Relaxed surfaces of La2SbSi (Cmcm)

Miller indices refer to the conventional cell with roughly a = 4.8 Å, b = 24.8 Å, c = 4.2 Å. A slab's termination, or an adsorbate's site, needn't be the most stable one. Unless it was free, the lattice is the bulk crystal's, which may come from another functional.

A (111) slab (16 La, 8 Sb and 8 Si atoms), relaxed in r2SCAN:
32
Lattice="6.3557 0 0 -1.7201 12.5283 0 0 0 26.4396" pbc="T T F"
La 2.873 0.848 8.114
Sb 2.938 3.966 8.109
Si 6.058 0.362 8.268
Sb -0.194 7.145 8.345
La -0.252 3.802 8.389
La 2.989 7.095 8.642
La -0.293 10.275 9.093
Si 2.916 11.187 9.321
Si 1.383 12.264 11.014
La -0.073 0.539 11.316
La 3.044 3.581 11.452
Sb -0.131 3.694 11.518
La -0.06 6.953 11.704
Sb 3.11 6.779 11.763
Si 0.126 10.37 12.048
La 3.204 9.92 12.223
La 3.006 0.206 14.216
Si 4.363 12.285 14.391
La -0.086 3.173 14.735
Sb 3.099 3.348 14.677
Sb -0.016 6.432 14.921
La 3.166 6.545 14.988
La -0.073 9.587 15.124
Si 3.106 10.391 15.426
Si 1.573 11.468 17.118
La -1.573 12.38 17.347
La 3.22 3.032 17.798
Sb 0.047 2.981 18.094
La 0.105 6.325 18.05
Si 0.152 9.765 18.172
Sb 3.272 6.161 18.331
La 3.336 9.279 18.325

A (101) slab (28 La, 14 Sb and 14 Si atoms), relaxed in r2SCAN:
56
Lattice="6.3557 0 0 0 24.8557 0 0 0 25.141" pbc="T T F"
Sb 4.087 4.601 7.575
Sb 0.909 7.826 7.575
La 0.915 4.539 7.864
La 4.093 7.889 7.864
La 4.17 1.465 7.996
La 0.992 10.963 7.996
Si 1.052 0.861 8.172
Si 4.23 11.567 8.172
Sb 2.351 17.065 9.202
Sb 5.529 20.218 9.202
La 5.532 17.026 9.441
La 2.354 20.258 9.441
Si 5.675 13.066 9.529
Si 2.497 24.217 9.529
La 2.507 13.9 9.564
La 5.685 23.384 9.564
La 3.922 4.52 10.931
La 0.745 7.908 10.931
Si 3.931 0.819 11.042
Sb 0.738 4.72 10.984
Sb 3.916 7.708 10.984
Si 0.753 11.609 11.042
La 0.738 1.59 11.081
La 3.916 10.838 11.081
Si 2.187 13.234 12.57
La 5.364 13.942 12.57
La 2.187 16.911 12.57
Sb 5.364 17.121 12.57
Sb 2.187 20.163 12.57
La 5.364 20.373 12.57
La 2.187 23.341 12.57
Si 5.364 24.049 12.57
Si 0.443 0.819 14.099
La 3.635 1.59 14.06
La 0.458 10.838 14.06
Si 3.62 11.609 14.099
La 0.451 4.52 14.21
Sb 3.635 4.72 14.157
Sb 0.457 7.708 14.157
La 3.629 7.908 14.21
Si 5.054 13.066 15.612
La 1.866 13.9 15.577
La 5.044 23.384 15.577
Si 1.877 24.217 15.612
La 5.197 17.026 15.7
La 2.019 20.258 15.7
Sb 2.022 17.065 15.939
Sb 5.2 20.218 15.939
Si 3.321 0.861 16.969
Si 0.143 11.567 16.969
La 0.204 1.465 17.145
La 3.382 10.963 17.145
La 3.458 4.539 17.277
La 0.28 7.889 17.277
Sb 0.286 4.601 17.566
Sb 3.464 7.826 17.566
